Relaxed structures from a DFT study of an O vacancy near the interface of monoclinic HfO2(001) on amorphous SiO2

They can include metastable forms and reference structures, such as a clean host or a free molecule. Learned potentials proposed many of the starting structures, and made any amorphous part.

A reaction's end (H2Hf50O177Si39, charge +2), relaxed in r2SCAN:
268
Lattice="11.4649 0 0 0.1224 11.5557 0 0 0 26.6217" pbc="T T T"
O 0.533 4.081 0.042
O 10.481 1.841 0.093
O 2.886 8.643 0.08
O 7.941 8.849 0.12
O 3.439 11.318 0.091
O 1.187 6.733 0.211
O 6.122 4.161 0.296
O 2.775 2.292 0.51
O 9.647 5.291 0.547
O 0.591 9.306 0.501
O 7.445 0.259 0.616
O 5.483 7.012 0.735
Hf 5.674 11.402 0.655
Hf 3.571 6.783 0.905
Hf 9.998 9.017 0.962
Hf 0.773 2.235 1.201
Hf 7.739 4.501 1.22
Hf 9.119 0.79 1.383
Hf 4.701 3.192 1.365
Hf 2.398 10.095 1.534
Hf 0.133 5.585 1.568
Hf 6.827 8 1.672
O 1.18 0.311 1.776
O 8.288 2.694 1.803
O 3.599 4.915 1.757
O 5.846 9.735 1.895
O 10.635 7.36 2.013
O 5.462 1.458 2.367
O 10.122 10.697 2.404
O 0.907 3.773 2.537
O 7.746 6.168 2.466
O 3.28 8.351 2.566
O 10.806 1.753 2.734
O 8.612 8.672 2.736
O 6.285 4.037 2.817
O 3.839 10.966 2.785
O 1.646 6.269 2.853
O 3.525 2.854 3.225
O 10.324 5.118 3.239
O 8.127 0.557 3.282
O 1.234 9.732 3.272
O 5.873 7.576 3.492
Hf 0.326 11.554 3.634
Hf 7.126 2.295 3.655
Hf 2.616 4.623 3.683
Hf 9.495 6.967 3.699
Hf 4.824 9.348 3.733
Hf 3.964 1.056 4.009
Hf 10.859 3.355 4.128
Hf 1.764 7.935 4.116
Hf 8.659 10.308 4.084
Hf 6.312 5.693 4.157
O 1.925 0.789 4.414
O 8.849 3.037 4.499
O 4.315 5.389 4.497
O 6.648 10.017 4.474
O 11.22 7.556 4.585
O 5.853 1.309 5.038
O 1.298 3.637 5.105
O 8.212 5.923 5.126
O 10.537 10.543 5.054
O 3.638 8.245 5.168
O 11.134 1.465 5.339
O 6.587 3.777 5.377
O 2.055 6.079 5.445
O 8.941 8.381 5.402
O 4.362 10.722 5.354
O 3.58 2.06 5.902
O 1.355 8.981 5.929
O 8.271 11.305 5.936
O 10.494 4.383 5.965
O 5.957 6.604 6.068
Hf 1.58 1.742 6.264
Hf 8.483 4.048 6.303
Hf 10.849 8.625 6.333
Hf 6.273 10.959 6.283
Hf 3.926 6.362 6.371
Hf 9.901 0.412 6.689
Hf 5.303 2.745 6.684
Hf 3.1 9.661 6.729
Hf 0.765 5.065 6.773
Hf 7.701 7.345 6.783
O 8.958 2.228 7.136
O 6.727 9.125 7.14
O 2.129 11.454 7.052
O 4.378 4.545 7.171
O 11.302 6.858 7.262
O 6.199 1.057 7.667
O 1.644 3.37 7.729
O 10.864 10.281 7.661
O 8.572 5.638 7.788
O 3.998 7.965 7.787
O 4.778 10.521 7.939
O 0.086 1.302 7.954
O 7.003 3.617 7.966
O 2.441 5.924 8.075
O 9.342 8.184 8.085
O 8.806 0.071 8.542
O 4.264 2.436 8.539
O 1.994 9.305 8.518
O 11.116 4.71 8.644
O 6.652 7.014 8.725
Hf 7.899 1.855 8.872
Hf 5.661 8.798 8.937
Hf 1.072 11.124 8.868
Hf 3.318 4.204 8.968
Hf 10.237 6.515 9.062
Hf 4.672 0.603 9.268
Hf 7.079 5.146 9.335
Hf 0.156 2.893 9.363
Hf 2.487 7.577 9.431
Hf 9.383 9.838 9.359
O 2.691 0.251 9.68
O 7.396 9.49 9.794
O 9.613 2.46 9.869
O 5.114 4.913 9.923
O 0.518 7.129 9.933
O 11.252 10.122 10.223
O 6.576 0.803 10.273
O 2.001 3.177 10.319
O 4.426 7.711 10.427
O 7.311 3.288 10.515
O 8.812 5.468 10.522
O 5.116 10.228 10.51
O 0.439 0.996 10.55
O 2.814 5.585 10.671
O 9.691 7.918 10.823
O 4.31 1.635 11.065
O 2.12 8.857 11.122
O 8.954 10.925 11.175
O 11.217 3.899 11.263
Hf 2.303 1.201 11.534
Hf 7.018 10.565 11.527
Hf 9.199 3.584 11.588
Hf 4.572 5.92 11.662
H 6.633 6.13 11.667
Hf 0.165 8.283 11.727
Hf 6.103 2.226 11.796
Hf 3.854 9.467 11.923
Hf 10.75 11.532 11.851
Hf 1.529 4.558 12.051
Hf 8.63 6.91 12.354
O 7.396 8.667 12.398
O 3.081 11.16 12.378
O 4.986 3.867 12.52
O 1.456 6.885 12.6
O 10.987 9.83 12.73
O 9.627 1.681 12.784
O 7.202 0.705 12.858
O 2.533 2.876 12.85
O 7.609 3.105 13.038
O 4.001 7.695 13.028
O 0.714 0.642 13.124
O 9.354 4.971 13.087
O 5.527 10.474 13.095
O 10.522 7.052 13.227
O 3.251 5.392 13.295
H 7.02 8.633 13.291
O 4.779 1.574 13.604
Si 3.983 3.07 13.574
Si 2.693 6.889 13.642
Si 8.238 1.732 13.655
O 0.477 4.736 13.691
Si 10.607 5.544 13.998
Si 5.057 0.026 14.253
O 8.081 7.015 14.3
O 1.607 9.814 14.264
Si 0.868 11.299 14.469
O 3.844 3.483 15.077
O 2.283 7.408 15.111
O 3.969 10.964 15.081
O 10.82 11.069 15.054
O 8.202 1.7 15.269
O 6.174 0.243 15.377
O 8.962 9.168 15.492
O 10.376 5.338 15.571
Si 1.597 8.816 15.567
O 1.593 0.439 15.674
Si 8.256 7.708 15.752
O 11.507 8.674 15.955
Si 10.345 9.825 16.002
Si 6.892 1.395 16.248
Si 2.944 11.131 16.314
O 5.988 2.743 16.403
O 6.789 7.872 16.378
Si 4.596 3.593 16.499
O 4.776 5.177 16.726
O 2.43 9.627 16.704
O 9.086 6.959 16.945
Si 10.274 5.873 17.107
O 3.479 0.357 17.544
O 0.206 6.56 17.536
O 10.194 10.371 17.49
O 3.545 3.002 17.556
O 4.604 7.72 17.634
O 7.203 0.797 17.708
Si 6.114 8.324 17.772
O 6.355 9.91 17.843
Si 4.237 6.157 17.913
O 2.66 6 18.126
O 10.005 4.743 18.265
Si 3.101 1.701 18.393
O 1.522 1.675 18.688
Si 7.035 11.089 18.724
Si 1.24 6.384 18.769
Si 10.063 10.608 19.077
O 5.048 5.648 19.212
O 6.7 7.691 19.157
O 8.469 10.708 19.389
O 10.748 0.39 19.453
O 1.362 7.751 19.598
O 3.99 1.734 19.719
Si 10.737 4.407 19.717
O 0.679 5.212 19.726
Si 0.403 1.477 19.853
O 10.762 9.387 19.883
O 5.929 11.366 19.862
O 11.052 2.855 19.969
Si 6.192 6.429 20.04
O 7.439 5.466 20.334
Si 0.743 8.938 20.478
O 1.824 10.156 20.452
Si 4.831 0.779 20.707
O 9.84 4.868 20.983
O 1.196 1.026 21.214
O 5.875 1.692 21.52
O 5.487 6.814 21.459
Si 8.36 5.011 21.584
Si 2.202 11.255 21.599
O 3.81 11.553 21.583
O 5.245 4.182 21.958
O 0.554 8.489 22.029
O 7.773 3.588 22.159
Si 6.27 2.993 22.369
Si 5.045 5.686 22.537
O 8.312 6.175 22.737
O 1.707 10.616 23.03
O 3.547 5.807 23.07
Si 0.747 9.327 23.398
O 5.989 5.812 23.849
O 6.062 2.483 23.905
Si 7.381 6.578 24.016
O 10.775 9.79 23.963
O 10.124 0.689 24.32
O 1.692 4.706 24.346
O 7.11 8.144 24.277
O 11.242 2.977 24.401
Si 3.214 5.17 24.528
O 8.274 10.402 24.5
O 3.526 1.416 24.579
O 1.338 8.388 24.581
O 10.682 5.485 24.759
Si 9.805 10.755 24.795
Si 4.801 2.425 24.887
O 4.114 3.876 24.934
Si 0.324 4.356 25.049
Si 11.084 1.606 25.19
Si 7.272 9.401 25.293
O 8.113 6.002 25.358
O 1.117 1.067 25.679
O 3.461 6.223 25.678
O 5.935 10.183 25.718
Si 9.669 6.197 25.787
Si 2.754 1.087 25.966
O 10.129 7.707 26.017
Si 1.386 8.211 26.177
O 5.206 1.821 26.365
O 9.969 10.767 26.422

A reaction's end (H2Hf50O177Si39, charge +2), relaxed in r2SCAN:
268
Lattice="11.4649 0 0 0.1224 11.5557 0 0 0 26.6217" pbc="T T T"
O 0.53 4.082 0.037
O 10.478 1.841 0.087
O 2.882 8.646 0.075
O 7.936 8.848 0.11
O 3.436 11.32 0.083
O 1.185 6.734 0.208
O 6.121 4.162 0.293
O 2.773 2.295 0.504
O 9.645 5.294 0.542
O 0.588 9.309 0.497
O 7.442 0.256 0.619
Hf 5.67 11.401 0.649
O 5.478 7.009 0.732
Hf 3.566 6.785 0.903
Hf 9.994 9.021 0.956
Hf 0.771 2.239 1.195
Hf 7.737 4.503 1.216
Hf 9.117 0.794 1.379
Hf 4.7 3.194 1.362
Hf 2.397 10.099 1.527
Hf 0.13 5.587 1.564
Hf 6.824 8 1.664
O 1.179 0.316 1.769
O 8.286 2.697 1.798
O 3.599 4.918 1.753
O 5.839 9.731 1.882
O 10.633 7.364 2.006
O 5.463 1.463 2.366
O 10.122 10.701 2.397
O 0.906 3.777 2.533
O 7.745 6.171 2.461
O 3.279 8.357 2.558
O 10.805 1.758 2.729
O 8.61 8.678 2.724
O 6.284 4.04 2.816
O 1.649 6.274 2.844
O 3.84 10.973 2.775
O 3.522 2.857 3.218
O 10.324 5.123 3.235
O 8.133 0.567 3.283
O 1.235 9.739 3.264
O 5.875 7.581 3.49
Hf 0.205 0.006 3.628
Hf 7.127 2.3 3.654
Hf 2.615 4.627 3.678
Hf 9.492 6.973 3.69
Hf 4.824 9.353 3.724
Hf 3.965 1.061 4.003
Hf 10.858 3.361 4.125
Hf 1.764 7.94 4.108
Hf 8.66 10.312 4.075
Hf 6.31 5.696 4.154
O 1.927 0.796 4.412
O 8.848 3.048 4.493
O 4.313 5.386 4.498
O 6.646 10.038 4.452
O 11.219 7.562 4.575
O 5.854 1.314 5.036
O 10.538 10.551 5.045
O 1.298 3.647 5.102
O 8.211 5.929 5.121
O 3.639 8.251 5.158
O 11.137 1.474 5.331
O 4.359 10.731 5.342
O 6.588 3.78 5.381
O 2.054 6.088 5.436
O 8.935 8.386 5.382
O 3.583 2.08 5.896
O 1.355 8.993 5.916
O 8.274 11.298 5.938
O 10.494 4.39 5.961
O 5.954 6.6 6.063
Hf 1.582 1.759 6.258
Hf 8.485 4.052 6.301
Hf 10.845 8.634 6.32
Hf 6.273 10.971 6.268
Hf 3.924 6.371 6.367
Hf 9.904 0.421 6.681
Hf 5.305 2.75 6.689
Hf 3.097 9.675 6.713
Hf 0.762 5.082 6.772
Hf 7.7 7.346 6.768
O 8.954 2.232 7.123
O 6.694 9.112 7.093
O 2.141 11.476 7.051
O 4.399 4.56 7.192
O 11.302 6.873 7.254
O 10.877 10.289 7.649
O 6.202 1.062 7.661
O 1.653 3.388 7.732
O 8.565 5.644 7.784
O 3.987 7.983 7.771
O 0.091 1.324 7.944
O 4.776 10.541 7.928
O 7.009 3.615 7.979
O 9.333 8.196 8.046
O 2.446 5.934 8.056
O 8.846 0.094 8.538
O 4.265 2.437 8.547
O 1.984 9.332 8.497
O 11.115 4.728 8.639
O 6.636 7.008 8.734
Hf 7.915 1.853 8.876
Hf 5.672 8.819 8.905
Hf 1.073 11.15 8.858
Hf 3.319 4.214 8.966
Hf 10.214 6.534 9.059
Hf 4.695 0.598 9.266
Hf 7.078 5.136 9.339
Hf 9.392 9.839 9.342
Hf 0.151 2.919 9.36
Hf 2.451 7.604 9.4
O 2.705 0.255 9.699
O 7.392 9.557 9.683
O 9.617 2.49 9.86
O 0.522 7.131 9.903
O 5.118 4.91 9.986
O 6.592 0.776 10.245
O 11.264 10.149 10.212
O 2.005 3.192 10.329
O 4.412 7.74 10.403
O 0.434 1.019 10.538
O 8.786 5.466 10.514
O 5.122 10.221 10.509
O 7.3 3.259 10.551
O 2.803 5.616 10.634
O 9.717 7.922 10.749
O 4.327 1.689 11.087
O 2.107 8.868 11.103
O 8.959 10.901 11.164
O 11.222 3.925 11.261
Hf 2.285 1.227 11.513
Hf 9.206 3.608 11.604
Hf 4.55 6.093 11.586
Hf 7.062 10.37 11.588
Hf 0.138 8.273 11.705
Hf 6.158 2.061 11.766
H 6.604 6.043 11.8
Hf 10.741 11.527 11.832
Hf 3.826 9.53 11.916
Hf 1.54 4.599 12.049
O 7.407 8.573 12.216
Hf 8.53 6.989 12.381
O 3.072 11.216 12.406
O 1.46 6.875 12.57
O 10.991 9.832 12.719
O 9.61 1.694 12.779
O 2.598 2.899 12.834
O 5.13 3.801 12.797
O 7.235 0.629 12.877
O 3.967 7.773 13.014
O 0.705 0.658 13.109
O 7.543 3.058 13.086
O 9.35 4.913 13.126
O 5.502 10.439 13.091
O 3.316 5.442 13.236
O 10.509 7.041 13.167
H 5.933 4.011 13.329
Si 2.695 6.913 13.617
O 4.753 1.464 13.674
Si 8.236 1.693 13.674
Si 3.958 2.908 13.693
O 0.487 4.759 13.682
Si 10.596 5.559 13.982
O 1.61 9.806 14.249
O 8.143 6.977 14.345
Si 5.189 11.467 14.303
Si 0.882 11.298 14.444
O 2.268 7.398 15.092
O 4.001 10.824 15.141
O 10.842 11.079 15.05
O 3.77 3.423 15.15
O 8.201 1.661 15.289
O 6.195 0.173 15.404
Si 1.564 8.798 15.547
O 8.936 9.208 15.519
O 1.651 0.438 15.624
O 10.415 5.388 15.571
Si 8.263 7.727 15.762
O 11.467 8.65 15.896
Si 10.343 9.835 15.993
Si 6.89 1.347 16.264
Si 2.935 11.082 16.323
O 5.964 2.692 16.378
O 6.791 7.855 16.387
Si 4.58 3.546 16.552
O 4.776 5.132 16.737
O 2.35 9.607 16.721
O 9.106 6.997 16.965
Si 10.294 5.91 17.107
O 3.475 0.319 17.545
O 10.257 10.39 17.486
O 3.553 2.967 17.627
O 0.221 6.598 17.559
O 4.599 7.693 17.625
O 7.185 0.78 17.739
Si 6.106 8.307 17.77
Si 4.239 6.132 17.915
O 6.326 9.897 17.852
O 2.664 5.968 18.127
O 10.028 4.761 18.253
Si 3.095 1.642 18.422
O 1.514 1.613 18.697
Si 7.033 11.053 18.741
Si 1.257 6.386 18.782
Si 10.081 10.585 19.074
O 5.054 5.628 19.212
O 6.689 7.684 19.161
O 8.48 10.653 19.364
O 10.727 0.376 19.508
O 1.419 7.745 19.62
O 3.985 1.663 19.743
Si 10.745 4.409 19.708
O 0.683 5.219 19.737
Si 0.397 1.46 19.872
O 11.069 2.854 19.95
O 10.79 9.358 19.862
O 5.954 11.323 19.908
Si 6.192 6.418 20.041
O 7.442 5.458 20.332
Si 0.767 8.93 20.48
O 1.833 10.162 20.464
Si 4.844 0.737 20.741
O 9.841 4.852 20.975
O 1.206 1.028 21.233
O 5.881 1.68 21.529
O 5.484 6.803 21.457
Si 8.364 5.003 21.581
Si 2.207 11.253 21.621
O 3.82 11.527 21.628
O 5.245 4.172 21.958
O 0.557 8.486 22.03
O 7.775 3.581 22.158
Si 6.273 2.986 22.372
Si 5.044 5.677 22.536
O 8.315 6.169 22.732
O 1.699 10.613 23.046
O 3.547 5.801 23.068
Si 0.739 9.322 23.401
O 5.992 5.806 23.846
O 6.065 2.482 23.909
Si 7.381 6.577 24.009
O 10.764 9.784 23.958
O 10.123 0.687 24.313
O 1.692 4.7 24.344
O 7.107 8.143 24.267
O 11.235 2.979 24.397
Si 3.212 5.169 24.528
O 8.268 10.405 24.493
O 3.526 1.42 24.575
O 1.329 8.38 24.58
O 10.683 5.489 24.754
Si 9.799 10.755 24.789
Si 4.801 2.426 24.888
O 4.115 3.878 24.935
Si 0.321 4.356 25.044
Si 11.081 1.607 25.184
Si 7.267 9.401 25.284
O 8.113 6.004 25.354
O 1.115 1.072 25.672
O 3.457 6.224 25.675
O 5.931 10.185 25.71
Si 9.669 6.2 25.782
Si 2.751 1.09 25.961
O 10.128 7.71 26.012
Si 1.382 8.212 26.176
O 5.204 1.821 26.365
O 9.964 10.768 26.415

A reaction's end (H2Hf50O177Si39, charge +2), relaxed in r2SCAN:
268
Lattice="11.4649 0 0 0.1224 11.5557 0 0 0 26.6217" pbc="T T T"
O 0.532 4.074 0.036
O 10.478 1.839 0.085
O 2.888 8.636 0.085
O 7.936 8.844 0.121
O 3.436 11.311 0.088
O 1.184 6.729 0.199
O 6.114 4.153 0.294
O 2.775 2.284 0.511
O 9.652 5.287 0.547
O 0.592 9.304 0.496
O 7.443 0.249 0.623
Hf 5.671 11.396 0.655
O 5.477 6.994 0.766
Hf 3.561 6.774 0.915
Hf 9.998 9.017 0.952
Hf 0.771 2.231 1.194
Hf 7.734 4.502 1.208
Hf 9.119 0.792 1.375
Hf 4.697 3.185 1.361
Hf 2.4 10.091 1.533
Hf 0.138 5.578 1.557
Hf 6.829 7.995 1.676
O 1.179 0.306 1.769
O 8.283 2.695 1.792
O 3.592 4.902 1.756
O 5.839 9.723 1.891
O 10.642 7.357 1.998
O 5.465 1.458 2.365
O 10.124 10.699 2.396
O 0.916 3.769 2.533
O 7.751 6.165 2.46
O 3.287 8.348 2.57
O 10.806 1.753 2.726
O 8.62 8.672 2.725
O 6.287 4.044 2.817
O 1.657 6.269 2.839
O 3.843 10.966 2.78
O 3.539 2.857 3.239
O 10.334 5.116 3.23
O 8.137 0.567 3.281
O 1.24 9.73 3.273
O 5.902 7.58 3.526
Hf 7.125 2.296 3.649
Hf 0.329 11.554 3.628
Hf 2.618 4.62 3.684
Hf 9.503 6.961 3.675
Hf 4.827 9.343 3.733
Hf 3.965 1.05 4.01
Hf 10.861 3.352 4.122
Hf 1.769 7.926 4.109
Hf 8.666 10.314 4.069
Hf 6.317 5.681 4.165
O 1.926 0.794 4.405
O 8.848 3.047 4.486
O 4.319 5.406 4.495
O 6.653 10.031 4.454
O 11.221 7.556 4.571
O 5.857 1.307 5.033
O 10.543 10.54 5.045
O 1.298 3.634 5.103
O 8.218 5.934 5.11
O 3.641 8.237 5.17
O 11.134 1.464 5.328
O 4.364 10.715 5.349
O 6.588 3.777 5.38
O 2.05 6.074 5.436
O 8.942 8.387 5.376
O 3.581 2.036 5.915
O 1.356 8.964 5.927
O 8.277 11.283 5.935
O 10.49 4.385 5.957
O 5.973 6.562 6.147
Hf 1.576 1.74 6.264
Hf 8.486 4.033 6.301
Hf 10.858 8.62 6.325
Hf 6.279 10.954 6.273
Hf 3.921 6.356 6.375
Hf 9.909 0.405 6.683
Hf 5.303 2.733 6.684
Hf 7.736 7.371 6.722
Hf 3.089 9.66 6.718
Hf 0.761 5.061 6.773
O 2.107 11.438 7.026
O 8.957 2.213 7.118
O 6.668 9.094 7.117
O 4.362 4.531 7.153
O 11.288 6.855 7.254
O 6.194 1.038 7.659
O 1.647 3.371 7.725
O 10.87 10.261 7.654
O 8.501 5.645 7.771
O 4.022 7.956 7.791
O 0.087 1.298 7.946
O 4.744 10.549 7.936
O 7.01 3.566 7.963
O 2.441 5.928 8.066
O 9.309 8.173 8.06
O 8.834 0.066 8.527
O 2.018 9.305 8.521
O 4.293 2.463 8.554
O 11.101 4.699 8.628
Hf 7.91 1.814 8.886
Hf 5.557 8.91 8.941
Hf 1.078 11.125 8.869
Hf 3.31 4.212 8.969
O 6.813 7.125 8.953
Hf 10.233 6.503 9.073
Hf 4.681 0.632 9.287
Hf 0.143 2.889 9.369
Hf 7.101 5.023 9.356
H 7.488 7.636 9.444
Hf 9.397 9.832 9.357
Hf 2.479 7.572 9.454
O 2.685 0.284 9.654
O 7.372 9.531 9.697
O 9.599 2.464 9.866
O 5.137 4.989 9.875
O 0.526 7.09 9.925
O 11.267 10.123 10.213
O 6.581 0.821 10.266
O 1.995 3.189 10.31
O 4.429 7.745 10.421
O 0.429 0.998 10.546
O 7.293 3.293 10.528
O 8.821 5.432 10.471
O 5.106 10.253 10.514
O 2.841 5.583 10.674
O 9.694 7.906 10.744
O 4.297 1.634 11.07
O 2.109 8.824 11.133
O 8.958 10.91 11.15
O 11.212 3.888 11.262
Hf 2.287 1.21 11.533
Hf 9.194 3.602 11.616
Hf 7.051 10.423 11.602
Hf 4.587 5.923 11.684
H 6.651 6.087 11.743
Hf 0.13 8.251 11.721
Hf 6.108 2.158 11.814
Hf 10.745 11.52 11.85
Hf 3.854 9.46 11.936
Hf 1.513 4.567 12.062
O 7.415 8.625 12.245
O 3.029 11.142 12.332
Hf 8.505 7.013 12.438
O 4.989 3.87 12.481
O 1.443 6.846 12.585
O 10.976 9.81 12.715
O 9.628 1.661 12.783
O 2.531 2.881 12.85
O 7.214 0.643 12.878
O 7.596 3.055 13.04
O 3.98 7.667 13.013
O 0.704 0.646 13.128
O 9.33 4.946 13.107
O 5.467 10.489 13.089
O 10.495 7.058 13.2
O 3.249 5.375 13.303
O 4.788 1.587 13.591
Si 3.99 3.092 13.555
Si 2.673 6.87 13.637
Si 8.242 1.688 13.659
O 0.447 4.742 13.685
Si 10.572 5.56 13.99
Si 5.042 0.034 14.255
O 1.592 9.823 14.263
O 8.12 6.984 14.377
Si 0.847 11.304 14.473
O 10.79 11.069 15.029
O 3.875 3.492 15.064
O 2.258 7.408 15.095
O 3.925 11.015 15.066
O 8.204 1.672 15.274
O 6.148 0.243 15.39
O 8.936 9.192 15.545
O 10.378 5.38 15.576
Si 1.58 8.818 15.56
O 1.547 0.432 15.704
Si 8.252 7.724 15.803
O 11.491 8.686 15.954
Si 10.334 9.842 16.011
Si 6.891 1.387 16.253
Si 2.918 11.134 16.318
O 5.999 2.742 16.413
O 6.781 7.848 16.422
Si 4.606 3.588 16.499
O 4.78 5.17 16.745
O 2.43 9.617 16.694
O 9.101 6.991 16.995
Si 10.285 5.897 17.116
O 3.542 2.985 17.537
O 0.225 6.572 17.544
O 10.235 10.419 17.493
O 3.46 0.342 17.555
O 7.204 0.789 17.713
O 4.59 7.715 17.662
Si 6.098 8.325 17.798
Si 4.24 6.147 17.932
O 6.339 9.912 17.851
O 2.667 5.976 18.149
O 10.02 4.758 18.271
Si 3.099 1.696 18.393
O 1.522 1.677 18.702
Si 7.037 11.083 18.728
Si 1.251 6.392 18.781
Si 10.073 10.618 19.081
O 5.056 5.644 19.231
O 6.685 7.711 19.192
O 8.475 10.694 19.381
O 10.74 0.402 19.495
O 1.39 7.766 19.599
O 4 1.734 19.711
Si 10.741 4.423 19.725
O 0.676 5.237 19.75
Si 0.404 1.489 19.869
O 10.776 9.39 19.875
O 5.941 11.364 19.875
O 11.062 2.872 19.977
Si 6.19 6.437 20.06
O 7.442 5.479 20.351
Si 0.756 8.948 20.473
O 1.829 10.174 20.455
Si 4.838 0.782 20.706
O 9.841 4.872 20.994
O 1.203 1.043 21.23
O 5.88 1.697 21.52
O 5.484 6.816 21.48
O 3.693 0.008 21.588
Si 8.363 5.015 21.595
Si 2.208 11.269 21.605
O 5.242 4.181 21.965
O 0.565 8.496 22.025
O 7.773 3.591 22.168
Si 6.271 2.995 22.371
Si 5.042 5.683 22.547
O 8.315 6.171 22.758
O 1.713 10.623 23.035
O 3.545 5.806 23.08
Si 0.754 9.332 23.394
O 6.061 2.481 23.907
O 5.986 5.798 23.863
Si 7.374 6.569 24.029
O 10.78 9.788 23.96
O 10.121 0.685 24.314
O 1.688 4.711 24.349
O 7.1 8.134 24.286
O 11.243 2.973 24.394
Si 3.213 5.166 24.535
O 8.274 10.391 24.497
O 3.525 1.409 24.577
O 1.345 8.391 24.577
O 10.673 5.478 24.756
Si 9.805 10.75 24.788
Si 4.799 2.418 24.886
O 4.105 3.867 24.94
Si 0.319 4.352 25.043
Si 11.082 1.603 25.183
Si 7.269 9.397 25.293
O 8.104 5.995 25.378
O 1.115 1.066 25.677
O 3.467 6.215 25.688
O 5.934 10.183 25.717
Si 9.666 6.193 25.787
Si 2.752 1.08 25.963
O 10.123 7.705 26.009
Si 1.389 8.209 26.172
O 5.203 1.811 26.364
O 9.968 10.765 26.415
